Relaxed point defects in InGaO3 (Pna21)

Each is one defect in a periodic cell, named by the atoms that it adds and removes. Nearby atoms may have rearranged, and its site needn't be the most stable one. Unless it was free, the lattice is the bulk crystal's, which may come from another functional.

One O vacancy (Ga16In16O47, charge +2), loosely relaxed in r2SCAN:
79
Lattice="5.2945 9.1662 0 5.2945 -9.1662 0 5.2945 0 -9.8017" pbc="T T T"
In 9.116 -5.107 -9.729
In 11.67 -3.119 -9.724
In 9.01 -1.458 -9.735
In 14.284 -1.413 -9.734
In 11.615 6.128 -9.583
O 8.225 -3.26 -8.701
O 10.859 -1.498 -8.577
O 5.551 -1.37 -8.563
O 8.29 6.048 -8.617
O 10.498 -7.376 -8.474
O 7.874 -0.075 -8.454
O 13.179 2.888 -8.475
O 10.592 4.62 -8.492
O 10.611 -4.481 -8.37
O 13.16 -0.057 -8.417
O 10.557 1.669 -8.421
O 7.912 2.87 -8.441
Ga 8.826 -7.761 -7.783
Ga 8.85 1.38 -7.821
Ga 11.483 3.149 -7.788
Ga 6.239 3.183 -7.767
Ga 9.49 -3.233 -7.032
Ga 6.797 -1.305 -7.032
Ga 12.082 -1.336 -7.028
Ga 9.438 5.933 -7.032
O 8.524 -1.713 -6.353
O 5.88 -2.862 -6.347
O 8.484 7.413 -6.261
O 11.164 -2.847 -6.241
O 8.668 -4.552 -6.038
O 5.984 -0.015 -6.007
O 11.333 -0.022 -5.974
O 8.746 1.388 -5.981
O 11.398 3.174 -5.958
O 8.683 4.597 -6.004
O 8.746 -7.774 -5.934
O 6.08 3.175 -5.942
In 6.927 -4.099 -4.983
In 4.257 -0.512 -4.972
In 9.575 -0.478 -4.952
In 9.501 -6.015 -4.858
In 6.91 1.429 -4.906
In 6.938 5.056 -4.946
In 12.172 1.437 -4.789
In 9.547 3.132 -4.835
O 7.673 -6.075 -3.676
O 10.283 1.481 -3.683
O 7.651 3.084 -3.696
O 5.386 -4.635 -3.563
O 5.1 1.605 -3.586
O 8.025 -2.881 -3.544
O 5.347 -1.702 -3.543
O 10.652 -1.68 -3.518
O 2.755 0.039 -3.513
O 7.979 0.08 -3.535
O 5.362 4.502 -3.521
O 7.959 6.18 -3.406
Ga 4.432 -3.193 -2.897
Ga 9.729 -3.174 -2.897
Ga 7.062 -1.412 -2.909
Ga 7.065 7.742 -2.883
Ga 6.169 2.881 -2.455
Ga 6.415 -5.901 -2.164
Ga 9.039 1.397 -2.164
Ga 3.698 1.336 -2.107
O 4.654 -6.215 -1.447
O 1.986 1.706 -1.409
O 7.329 1.846 -1.36
O 4.661 2.855 -1.339
O 7.198 -4.6 -1.097
O 7.149 -1.39 -1.063
O 4.548 0.034 -1.097
O 9.798 0.095 -1.077
O 4.486 -3.233 -1.05
O 1.85 -1.457 -1.033
O 4.622 5.976 -1.05
In 6.307 0.484 -0.052
In 0.986 0.485 -0.038
In 3.654 4.14 -0.039

One O vacancy (Ga16In16O47, charge +1, atomic moments summing to 0.7 μB), loosely relaxed in r2SCAN:
79
Lattice="5.2945 9.1662 0 5.2945 -9.1662 0 5.2945 0 -9.8017" pbc="T T T"
In 11.629 -3.14 -9.716
In 14.306 -1.455 -9.718
In 9.009 -1.41 -9.72
In 11.702 5.978 -9.736
O 8.239 -3.07 -8.562
O 5.606 -1.506 -8.612
O 10.879 -1.474 -8.582
O 8.25 6.027 -8.613
O 10.526 -7.48 -8.437
O 10.503 -4.526 -8.443
O 7.867 -0.051 -8.441
O 13.177 -0.064 -8.417
O 10.543 1.669 -8.409
O 7.878 2.895 -8.441
O 13.175 2.892 -8.418
O 10.55 4.628 -8.436
Ga 8.83 -7.76 -7.783
Ga 8.82 1.415 -7.816
Ga 6.166 3.175 -7.824
Ga 11.465 3.151 -7.771
Ga 6.827 -1.368 -7.068
Ga 9.47 5.903 -7.062
Ga 9.474 -3.215 -7.03
Ga 12.095 -1.344 -7.044
O 5.865 -2.854 -6.281
O 11.181 -2.876 -6.293
O 8.532 -1.698 -6.28
O 8.502 7.397 -6.301
O 8.677 -4.534 -6
O 6.016 -0.05 -6.023
O 11.359 -0.042 -5.955
O 8.753 1.407 -5.972
O 6.073 3.174 -5.978
O 8.703 4.59 -6.002
O 8.769 -7.782 -5.928
O 11.405 3.17 -5.934
In 6.933 -4.094 -4.958
In 4.28 -0.551 -5.01
In 6.945 5.043 -4.977
In 9.514 -6.011 -4.854
In 9.579 -0.452 -4.938
In 6.898 1.429 -4.919
In 12.193 1.435 -4.789
In 9.55 3.134 -4.813
O 7.689 -6.094 -3.651
O 10.298 1.479 -3.67
O 7.649 3.088 -3.704
O 5.129 1.644 -3.57
O 5.387 -4.633 -3.541
O 8.022 -2.875 -3.529
O 5.353 -1.684 -3.526
O 10.665 -1.673 -3.525
O 2.79 0.042 -3.535
O 7.977 0.096 -3.524
O 5.377 4.521 -3.532
O 7.983 6.207 -3.47
Ga 4.433 -3.177 -2.898
Ga 9.732 -3.164 -2.905
Ga 7.069 -1.401 -2.895
Ga 7.088 7.752 -2.909
Ga 6.195 2.933 -2.416
Ga 6.4 -5.921 -2.141
Ga 3.707 1.361 -2.123
Ga 9.044 1.397 -2.143
O 4.648 -6.224 -1.415
O 1.984 1.687 -1.407
O 7.331 1.839 -1.345
O 4.65 2.883 -1.34
O 7.181 -4.602 -1.101
O 4.461 -3.176 -1.052
O 1.871 -1.431 -1.066
O 7.152 -1.401 -1.052
O 4.556 0.066 -1.096
O 9.783 0.075 -1.07
O 4.574 5.978 -1.063
In 3.607 -5.026 -0.036
In 0.983 0.433 -0.049
In 6.319 0.474 -0.041
In 3.639 4.157 -0.033

One Ga vacancy (Ga15In16O48, charge -3), loosely relaxed in r2SCAN:
79
Lattice="5.2945 9.1662 0 5.2945 -9.1662 0 5.2945 0 -9.8017" pbc="T T T"
In 11.534 -3.156 -9.777
In 8.995 -1.417 -9.765
In 11.663 6.019 -9.744
In 14.235 -1.435 -9.637
O 5.576 -1.424 -8.66
O 8.172 5.96 -8.669
O 10.875 -1.422 -8.584
O 13.138 0.049 -8.473
O 13.183 2.978 -8.452
O 10.524 -7.481 -8.433
O 10.378 -4.532 -8.397
O 8.02 -2.844 -8.373
O 7.879 -0.018 -8.441
O 10.514 1.712 -8.396
O 7.842 2.929 -8.415
O 10.521 4.635 -8.434
Ga 8.809 -7.69 -7.784
Ga 8.792 1.458 -7.785
Ga 6.116 3.207 -7.825
Ga 11.486 3.183 -7.753
Ga 6.851 -1.374 -7.112
Ga 12.033 -1.375 -7.055
Ga 9.423 5.82 -7.14
Ga 9.363 -3.222 -6.975
O 8.532 7.44 -6.586
O 5.79 -2.844 -6.367
O 11.128 -2.908 -6.302
O 8.515 -1.654 -6.166
O 8.711 4.524 -6.061
O 8.782 -7.668 -5.96
O 5.956 -0.115 -5.992
O 11.381 -0.057 -5.96
O 6.049 3.203 -5.982
O 8.711 1.421 -5.948
O 11.417 3.105 -5.934
O 8.518 -4.435 -5.849
In 7 5.048 -4.952
In 4.293 -1.054 -4.918
In 9.613 -0.414 -4.894
In 6.826 1.408 -4.884
In 9.512 -5.939 -4.833
In 6.766 -3.773 -4.763
In 12.277 1.415 -4.816
In 9.597 3.155 -4.743
O 8.102 6.51 -3.969
O 5.689 -1.959 -3.733
O 10.343 1.376 -3.693
O 7.687 3.111 -3.742
O 2.916 0.043 -3.568
O 7.927 -6.369 -3.471
O 5.606 -4.929 -3.508
O 10.735 -1.604 -3.481
O 8.012 0.105 -3.496
O 5.242 1.788 -3.515
O 5.408 4.588 -3.539
O 8.155 -2.849 -3.412
Ga 7.23 7.717 -2.954
Ga 9.853 -3.092 -2.85
Ga 7.124 -1.401 -2.839
Ga 6.33 3.136 -2.259
Ga 6.421 -5.982 -2.165
Ga 9.045 1.295 -2.161
Ga 3.715 1.454 -2.221
O 4.708 -6.41 -1.379
O 7.357 1.736 -1.379
O 2.001 1.65 -1.338
O 4.675 2.881 -1.29
O 7.098 4.508 -1.152
O 7.133 -4.676 -1.053
O 1.867 -1.437 -1.11
O 9.775 -0.024 -1.093
O 4.525 0.094 -1.146
O 7.122 -1.392 -1.008
O 4.515 6.02 -1.015
O 4.382 -3.172 -0.874
In 3.638 -5.057 -0.246
In 0.951 0.419 -0.063
In 6.258 0.521 -0.069
In 3.622 4.146 -0.057

One Ga vacancy (Ga15In16O48, charge -2, atomic moments summing to 0.9 μB), loosely relaxed in r2SCAN:
79
Lattice="5.2945 9.1662 0 5.2945 -9.1662 0 5.2945 0 -9.8017" pbc="T T T"
In 8.993 -1.416 -9.77
In 11.548 -3.158 -9.75
In 14.241 -1.438 -9.651
In 11.65 6.023 -9.749
O 8.182 5.966 -8.668
O 5.57 -1.432 -8.632
O 10.868 -1.422 -8.581
O 13.135 0.034 -8.481
O 13.177 2.959 -8.467
O 10.532 -7.511 -8.39
O 10.391 -4.544 -8.398
O 8.038 -2.871 -8.391
O 7.861 -0.039 -8.406
O 10.501 1.711 -8.405
O 7.84 2.918 -8.416
O 10.514 4.64 -8.432
Ga 8.795 -7.699 -7.793
Ga 8.786 1.45 -7.783
Ga 6.119 3.192 -7.816
Ga 11.48 3.178 -7.778
Ga 6.877 -1.421 -7.117
Ga 12.036 -1.369 -7.065
Ga 9.444 5.816 -7.144
Ga 9.399 -3.235 -6.993
O 8.527 7.422 -6.586
O 5.817 -2.869 -6.351
O 11.147 -2.906 -6.306
O 8.525 -1.688 -6.16
O 8.792 -7.727 -5.957
O 11.4 -0.054 -5.954
O 11.416 3.118 -5.952
O 6.075 3.18 -5.973
O 8.723 4.541 -6.044
O 8.583 -4.489 -5.893
O 5.984 -0.208 -5.869
O 8.704 1.409 -5.943
In 6.841 -3.891 -4.852
In 4.152 -0.951 -4.933
In 9.622 -0.415 -4.909
In 7.014 5.067 -4.945
In 9.544 -5.98 -4.825
In 6.856 1.427 -4.842
In 12.26 1.447 -4.816
In 9.597 3.175 -4.733
O 8.091 6.567 -3.956
O 5.667 -1.843 -3.791
O 10.329 1.396 -3.699
O 7.7 3.131 -3.726
O 7.925 -6.343 -3.49
O 5.625 -4.883 -3.522
O 10.698 -1.615 -3.48
O 2.866 0.078 -3.53
O 8.025 0.09 -3.494
O 5.244 1.758 -3.518
O 5.416 4.581 -3.544
O 8.113 -2.876 -3.449
Ga 9.822 -3.118 -2.867
Ga 7.176 7.74 -2.932
Ga 7.169 -1.408 -2.827
Ga 6.411 -5.949 -2.165
Ga 9.044 1.309 -2.153
Ga 3.696 1.465 -2.206
Ga 6.327 3.153 -2.246
O 4.695 -6.38 -1.39
O 7.341 1.726 -1.397
O 1.984 1.677 -1.335
O 4.663 2.898 -1.306
O 7.138 -4.651 -1.061
O 1.854 -1.427 -1.093
O 9.78 -0.007 -1.084
O 4.511 0.1 -1.143
O 7.102 4.521 -1.149
O 7.113 -1.399 -1.016
O 4.505 6.025 -1.032
O 4.413 -3.153 -0.894
In 3.64 -5.031 -0.244
In 0.958 0.426 -0.053
In 6.251 0.521 -0.074
In 3.612 4.148 -0.057

One In vacancy (Ga16In15O48, charge -3), loosely relaxed in r2SCAN:
79
Lattice="5.2945 9.1662 0 5.2945 -9.1662 0 5.2945 0 -9.8017" pbc="T T T"
In 11.821 -3.037 -9.739
In 9.009 -1.449 -9.73
In 11.51 6.093 -9.733
O 8.239 -3.122 -8.608
O 10.834 -1.526 -8.551
O 10.546 -4.503 -8.45
O 5.646 -1.501 -8.481
O 7.883 -0.054 -8.471
O 10.544 1.67 -8.464
O 8.173 5.812 -8.482
O 10.517 -7.485 -8.417
O 7.888 2.867 -8.437
O 13.209 2.901 -8.448
O 10.571 4.619 -8.418
O 13.014 -0.006 -8.301
Ga 6.178 3.18 -7.85
Ga 8.802 -7.798 -7.823
Ga 8.832 1.394 -7.845
Ga 11.49 3.137 -7.831
Ga 9.523 -3.213 -7.103
Ga 12.151 -1.3 -7.085
Ga 9.479 6.003 -7.125
Ga 6.845 -1.371 -7.041
O 5.892 -2.872 -6.251
O 11.207 -2.838 -6.287
O 8.569 -1.703 -6.323
O 8.541 7.47 -6.269
O 8.742 -7.734 -5.958
O 8.722 -4.516 -6.006
O 6.086 -0.035 -5.976
O 8.741 1.421 -5.987
O 6.091 3.181 -5.996
O 11.405 3.152 -5.978
O 11.342 -0.051 -5.942
O 8.769 4.683 -5.94
In 6.943 -4.13 -4.97
In 9.575 -0.467 -4.952
In 4.301 -0.443 -4.97
In 6.96 5.067 -4.989
In 9.542 -6.011 -4.83
In 12.186 1.445 -4.81
In 6.892 1.471 -4.821
In 9.544 3.155 -4.827
O 7.662 -6.063 -3.68
O 4.995 1.477 -3.694
O 10.302 1.518 -3.694
O 7.632 3.158 -3.718
O 8.013 -2.87 -3.572
O 5.358 -1.681 -3.571
O 8.004 0.066 -3.579
O 5.366 4.542 -3.573
O 5.386 -4.632 -3.536
O 10.658 -1.712 -3.55
O 2.72 0.045 -3.537
O 8.013 6.269 -3.512
Ga 4.444 -3.157 -2.903
Ga 9.699 -3.168 -2.864
Ga 7.072 -1.399 -2.899
Ga 7.058 7.75 -2.902
Ga 6.401 -5.981 -2.107
Ga 9.082 1.341 -2.089
Ga 3.739 1.362 -2.1
Ga 6.389 3.279 -2.138
O 7.314 1.735 -1.457
O 4.647 -6.23 -1.408
O 1.983 1.632 -1.39
O 4.656 2.896 -1.415
O 7.151 -4.656 -1.082
O 4.551 -3.145 -1.07
O 1.864 -1.442 -1.071
O 7.039 -1.38 -1.113
O 9.771 -0.004 -1.146
O 4.543 0.067 -1.063
O 7.157 4.579 -1.067
O 4.495 5.834 -1.087
In 6.411 0.389 -0.097
In 3.653 -4.951 -0.048
In 0.829 0.287 -0.018
In 3.642 4.169 -0.018

One In vacancy (Ga16In15O48, charge -2, atomic moments summing to 0.8 μB), loosely relaxed in r2SCAN:
79
Lattice="5.2945 9.1662 0 5.2945 -9.1662 0 5.2945 0 -9.8017" pbc="T T T"
In 11.827 -3.022 -9.754
In 6.206 0.306 -9.759
In 9.008 -1.465 -9.727
In 11.509 6.093 -9.733
O 8.235 -3.123 -8.605
O 10.849 -1.511 -8.569
O 10.498 -7.492 -8.455
O 5.665 -1.459 -8.508
O 10.547 1.691 -8.456
O 8.169 5.829 -8.484
O 10.539 -4.503 -8.448
O 7.922 -0.06 -8.44
O 7.871 2.854 -8.447
O 13.209 2.919 -8.437
O 10.56 4.632 -8.414
O 13.039 -0.002 -8.328
Ga 6.163 3.176 -7.853
Ga 8.786 -7.777 -7.808
Ga 8.846 1.411 -7.826
Ga 11.493 3.16 -7.822
Ga 9.523 -3.233 -7.091
Ga 12.168 -1.301 -7.096
Ga 9.469 5.992 -7.118
Ga 6.851 -1.379 -7.036
O 5.888 -2.877 -6.266
O 11.205 -2.83 -6.283
O 8.567 -1.724 -6.313
O 8.55 7.471 -6.275
O 8.75 -7.735 -5.953
O 8.723 -4.528 -5.989
O 6.089 -0.038 -5.984
O 8.754 1.421 -5.973
O 6.089 3.174 -5.997
O 11.411 3.154 -5.967
O 8.754 4.666 -5.952
O 11.352 -0.053 -5.947
In 6.944 -4.121 -4.966
In 9.581 -0.482 -4.967
In 4.31 -0.449 -4.969
In 6.957 5.062 -4.995
In 9.542 -6.019 -4.813
In 12.191 1.438 -4.813
In 6.888 1.467 -4.837
In 9.553 3.154 -4.839
O 7.658 -6.088 -3.657
O 5.006 1.472 -3.689
O 10.3 1.5 -3.676
O 7.657 3.114 -3.687
O 8.015 -2.872 -3.564
O 5.368 -1.687 -3.567
O 8.012 0.078 -3.573
O 5.381 4.538 -3.566
O 5.382 -4.644 -3.533
O 10.648 -1.681 -3.508
O 2.729 0.048 -3.533
O 8.017 6.264 -3.518
Ga 4.449 -3.162 -2.905
Ga 9.703 -3.172 -2.864
Ga 7.077 -1.396 -2.901
Ga 7.077 7.744 -2.908
Ga 8.98 1.437 -2.202
Ga 6.386 -5.982 -2.104
Ga 3.722 1.347 -2.112
Ga 6.364 3.284 -2.13
O 4.632 -6.269 -1.398
O 1.943 1.606 -1.383
O 7.294 1.732 -1.423
O 4.633 2.88 -1.411
O 9.801 -0.009 -1.278
O 7.139 -4.661 -1.079
O 4.556 -3.146 -1.072
O 1.837 -1.411 -1.069
O 7.105 -1.343 -1.108
O 4.524 0.052 -1.068
O 7.156 4.579 -1.07
O 4.497 5.833 -1.086
In 6.363 0.388 -0.07
In 3.649 -4.95 -0.049
In 3.634 4.173 -0.017

One interstitial O atom (Ga16In16O49, charge -2), loosely relaxed in r2SCAN:
81
Lattice="5.2945 9.1662 0 5.2945 -9.1662 0 5.2945 0 -9.8017" pbc="T T T"
In 11.696 -3.132 -9.75
In 14.344 -1.399 -9.713
In 6.347 0.55 -9.738
In 11.672 6.049 -9.646
O 7.886 2.617 -8.737
O 8.323 -3.119 -8.608
O 5.637 -1.356 -8.624
O 10.93 -1.435 -8.627
O 8.286 6.13 -8.643
O 10.624 -4.489 -8.392
O 7.978 -0.148 -8.401
O 13.221 0.012 -8.447
O 10.616 1.679 -8.416
O 13.254 2.93 -8.4
O 10.54 4.594 -8.416
O 10.644 -7.361 -8.333
Ga 8.93 -7.709 -7.79
Ga 8.897 1.359 -7.832
Ga 11.545 3.164 -7.783
Ga 6.493 3.346 -7.675
Ga 6.842 -1.323 -7.075
Ga 12.092 -1.32 -7.055
Ga 9.476 -3.246 -7.011
Ga 9.304 5.789 -6.907
O 8.029 4.296 -6.759
O 5.911 -2.886 -6.495
O 8.477 7.449 -6.292
O 11.149 -2.817 -6.226
O 8.516 -1.735 -6.248
O 8.704 -7.78 -5.962
O 8.631 -4.527 -5.957
O 6.061 -0.061 -5.981
O 11.298 0.002 -6.02
O 8.717 1.444 -5.994
O 5.986 3.103 -5.89
O 11.405 3.179 -5.933
In 6.843 -3.989 -4.996
In 4.284 -0.477 -4.97
In 9.561 -0.449 -4.954
In 7.029 5.051 -4.966
O 9.343 5.256 -4.98
In 9.519 3.178 -4.88
In 9.507 -6.023 -4.815
In 6.868 1.446 -4.807
In 12.173 1.413 -4.783
O 5.009 1.397 -3.71
O 10.25 1.477 -3.725
O 7.675 3.125 -3.691
O 5.377 -1.778 -3.608
O 2.699 -0.032 -3.572
O 7.984 0.042 -3.55
O 7.847 -6.31 -3.548
O 8.019 -2.91 -3.516
O 10.597 -1.615 -3.477
O 5.382 4.536 -3.54
O 5.659 -4.77 -3.372
O 7.814 6.176 -3.266
Ga 4.384 -3.319 -3.103
Ga 9.742 -3.166 -2.901
Ga 7.05 -1.433 -2.915
Ga 7.02 7.758 -2.822
Ga 3.731 1.412 -2.215
Ga 6.47 -5.945 -2.095
Ga 9.099 1.375 -2.135
Ga 6.448 3.285 -2.138
O 1.986 1.606 -1.461
O 4.716 -6.287 -1.359
O 7.362 1.718 -1.438
O 4.728 2.882 -1.422
O 4.568 -3.187 -1.162
O 7.185 -1.393 -1.083
O 4.546 0.1 -1.111
O 4.571 6.01 -1.058
O 7.268 -4.658 -1.031
O 1.867 -1.383 -0.995
O 9.872 0.1 -1.047
O 7.183 4.492 -0.949
In 6.34 0.476 -0.088
In 3.745 -5.007 -0.023
In 3.763 -1.467 -0.015
In 3.732 4.111 -0.032

One interstitial O atom (Ga16In16O49, charge -1, atomic moments summing to 0.9 μB), loosely relaxed in r2SCAN:
81
Lattice="5.2945 9.1662 0 5.2945 -9.1662 0 5.2945 0 -9.8017" pbc="T T T"
In 9.049 -1.454 -9.792
In 11.673 -3.144 -9.742
In 14.31 -1.43 -9.711
In 11.674 6.054 -9.68
O 8.301 -3.107 -8.611
O 10.9 -1.481 -8.599
O 5.618 -1.392 -8.611
O 8.27 6.085 -8.605
O 13.164 -0.023 -8.463
O 7.859 2.789 -8.543
O 10.554 -7.476 -8.387
O 10.564 -4.524 -8.42
O 7.943 -0.087 -8.421
O 10.567 1.703 -8.425
O 13.221 2.914 -8.416
O 10.565 4.632 -8.439
Ga 8.836 -7.751 -7.799
Ga 8.859 1.4 -7.8
Ga 6.221 3.179 -7.773
Ga 11.515 3.181 -7.79
Ga 6.87 -1.311 -7.077
Ga 12.111 -1.345 -7.057
Ga 9.498 -3.238 -7.035
Ga 9.437 5.874 -6.95
O 8.434 4.211 -6.62
O 5.969 -2.875 -6.448
O 11.225 -2.889 -6.273
O 8.566 -1.718 -6.285
O 8.537 7.488 -6.336
O 8.726 -7.768 -5.963
O 8.679 -4.524 -5.963
O 6.08 -0.046 -5.982
O 11.334 -0.029 -6.004
O 8.741 1.412 -5.96
O 6.057 3.161 -5.938
O 11.422 3.189 -5.934
In 6.898 -4.026 -4.976
In 4.301 -0.464 -4.965
In 9.573 -0.445 -4.95
O 9.269 5.297 -5.006
In 9.557 3.18 -4.852
In 7.031 5.047 -4.938
In 9.532 -6.022 -4.821
In 12.185 1.418 -4.796
In 6.895 1.451 -4.805
O 5.025 1.439 -3.71
O 10.275 1.474 -3.705
O 7.674 3.145 -3.707
O 7.811 -6.264 -3.571
O 5.363 -1.772 -3.597
O 8.02 -2.899 -3.521
O 10.62 -1.64 -3.508
O 2.717 0.004 -3.55
O 7.99 0.043 -3.538
O 5.379 4.528 -3.538
O 5.606 -4.744 -3.389
O 7.825 6.193 -3.253
Ga 4.376 -3.291 -3.048
Ga 9.739 -3.164 -2.902
Ga 7.044 -1.431 -2.907
Ga 7.028 7.777 -2.838
Ga 3.735 1.41 -2.2
Ga 6.46 -5.937 -2.1
Ga 9.088 1.359 -2.136
Ga 6.425 3.271 -2.147
O 4.719 -6.306 -1.356
O 2.026 1.664 -1.382
O 7.356 1.725 -1.439
O 4.715 2.88 -1.402
O 4.548 -3.189 -1.138
O 7.158 -1.402 -1.071
O 4.545 0.08 -1.126
O 9.843 0.051 -1.077
O 4.55 6.013 -1.06
O 7.254 -4.644 -1.04
O 1.863 -1.372 -1.006
O 7.167 4.504 -0.995
In 3.695 -5.015 -0.06
In 6.312 0.489 -0.094
In 1.02 0.469 -0.003
In 3.718 4.133 -0.029

One interstitial Ga atom (Ga17In16O48, charge +3), loosely relaxed in r2SCAN:
81
Lattice="5.2945 9.1662 0 5.2945 -9.1662 0 5.2945 0 -9.8017" pbc="T T T"
In 11.526 -3.133 -9.69
In 14.228 -1.395 -9.719
In 11.639 6.037 -9.702
Ga 8.79 1.667 -9.57
O 5.611 -1.397 -8.616
O 8.067 0.119 -8.584
O 7.912 3.035 -8.601
O 10.489 -7.456 -8.459
O 10.45 -4.538 -8.46
O 8.174 -2.979 -8.53
O 13.418 -2.987 -8.549
O 10.706 -1.274 -8.542
O 13.132 -0.051 -8.403
O 10.416 1.601 -8.427
O 13.082 2.899 -8.409
O 10.464 4.697 -8.406
Ga 6.224 3.16 -7.874
Ga 8.784 -7.72 -7.799
Ga 11.349 3.163 -7.81
Ga 9.579 0.2 -7.294
Ga 9.482 -3.208 -7.08
Ga 6.825 -1.362 -7.068
Ga 12.185 -1.408 -7.065
Ga 9.462 5.924 -7
O 11.228 -2.913 -6.389
O 8.694 -1.443 -6.442
O 5.905 -2.837 -6.303
O 8.553 7.448 -6.253
O 11.176 -0.064 -6.124
O 8.707 -7.769 -5.955
O 6.063 -0.045 -6.021
O 11.412 3.149 -5.955
O 6.107 3.18 -6.019
O 8.716 4.605 -5.969
O 8.705 -4.433 -5.921
O 8.818 1.273 -5.912
In 6.9 -4.082 -4.977
In 4.335 -0.478 -4.966
In 6.929 5.014 -4.972
In 9.541 -6.03 -4.915
In 6.923 1.448 -4.905
In 12.138 1.388 -4.876
In 9.53 3.064 -4.869
In 9.54 -0.487 -4.622
O 5.057 1.546 -3.689
O 7.699 3.029 -3.663
O 5.431 -4.704 -3.562
O 8.044 -2.791 -3.616
O 10.732 -1.822 -3.595
O 2.7 0.026 -3.582
O 10.335 1.414 -3.645
O 7.764 -6.325 -3.521
O 5.303 -1.712 -3.485
O 5.344 4.444 -3.497
O 8.01 6.183 -3.533
O 7.902 0.086 -3.432
Ga 4.424 -3.266 -2.928
Ga 9.704 -3.222 -2.915
Ga 7.006 -1.433 -2.856
Ga 7.118 7.682 -2.931
Ga 3.615 1.472 -2.434
Ga 8.965 1.442 -2.167
Ga 6.313 3.219 -2.155
Ga 6.396 -5.92 -2.111
O 4.677 -6.278 -1.41
O 7.281 1.786 -1.341
O 7.127 -4.483 -1.202
O 9.703 0.05 -1.151
O 2.061 1.705 -1.19
O 4.522 2.884 -1.233
O 4.43 -3.188 -1.072
O 1.793 -1.399 -1.1
O 7.104 4.535 -1.075
O 4.489 6.102 -1.072
O 7.024 -1.42 -1.009
O 4.367 0.313 -1.007
In 3.575 -5.107 -0.067
In 3.645 -1.458 -0.083
In 0.843 0.387 -0.059
In 6.327 0.455 -0.097
In 3.57 4.442 -0.076

One interstitial Ga atom (Ga17In16O48, charge +1), loosely relaxed in r2SCAN:
81
Lattice="5.2945 9.1662 0 5.2945 -9.1662 0 5.2945 0 -9.8017" pbc="T T T"
In 11.647 -3.069 -9.764
In 14.306 -1.351 -9.762
In 8.772 3.502 -9.795
In 11.51 5.913 -9.702
O 10.351 -4.255 -8.461
O 10.688 -1.22 -8.54
O 13.171 0.052 -8.474
O 10.416 1.647 -8.495
O 10.218 4.549 -8.489
O 7.988 -2.854 -8.388
O 13.229 -2.712 -8.418
O 12.991 3.04 -8.425
O 10.613 7.329 -8.388
O 8.094 -0.161 -8.259
O 7.521 2.749 -8.282
Ga 6.578 1.027 -8.168
O 10.266 -6.97 -8.101
Ga 11.255 3.163 -7.835
Ga 8.604 -7.589 -7.739
Ga 11.354 -5.539 -7.601
Ga 9.691 0.316 -7.351
Ga 12.278 -1.414 -7.184
Ga 7.004 -1.579 -7.148
Ga 9.555 6.077 -7.11
Ga 9.501 -3.116 -7.029
O 11.282 -2.882 -6.402
O 6.149 0.104 -6.425
O 5.995 -2.875 -6.19
O 8.754 -1.555 -6.209
O 11.251 -0.04 -6.167
O 8.598 7.517 -6.185
O 8.831 -4.481 -5.971
O 11.385 3.164 -6
O 8.744 4.74 -6.004
O 8.689 -7.728 -5.912
O 8.867 1.336 -5.948
O 6.207 3.316 -5.792
In 7.021 -4.165 -4.956
In 4.407 -0.392 -5.033
In 6.985 1.439 -4.962
In 12.172 1.436 -4.853
In 9.542 3.155 -4.946
In 6.987 5.22 -4.95
In 9.592 -6.002 -4.796
In 9.661 -0.488 -4.63
O 7.689 -5.963 -3.788
O 5.086 1.377 -3.831
O 10.381 1.426 -3.712
O 10.818 -1.899 -3.632
O 5.403 -1.689 -3.604
O 2.717 0.039 -3.574
O 7.882 0.069 -3.59
O 5.412 -4.676 -3.5
O 8.072 -2.881 -3.517
O 7.878 2.872 -3.548
O 5.493 4.485 -3.454
O 8.097 6.205 -3.481
Ga 4.512 -3.169 -2.902
Ga 7.077 -1.432 -2.887
Ga 7.173 7.685 -2.919
Ga 9.748 -3.235 -2.821
Ga 3.843 1.264 -2.291
Ga 8.873 1.488 -2.328
Ga 6.455 -5.803 -2.228
Ga 6.454 3.287 -2.132
O 9.597 -0.088 -1.542
O 2.216 1.874 -1.546
O 4.746 2.78 -1.472
O 4.795 -6.415 -1.378
O 7.34 1.802 -1.278
O 4.521 -0.055 -1.222
O 1.743 -1.441 -1.093
O 7.09 -1.378 -1.052
O 7.254 4.583 -1.067
O 7.219 -4.648 -0.987
O 4.497 -3.183 -1.05
O 4.435 6.05 -1.023
In 0.768 0.594 -0.721
In 3.682 -5.203 -0.074
In 6.234 0.483 -0.124
In 3.585 -1.454 -0.017
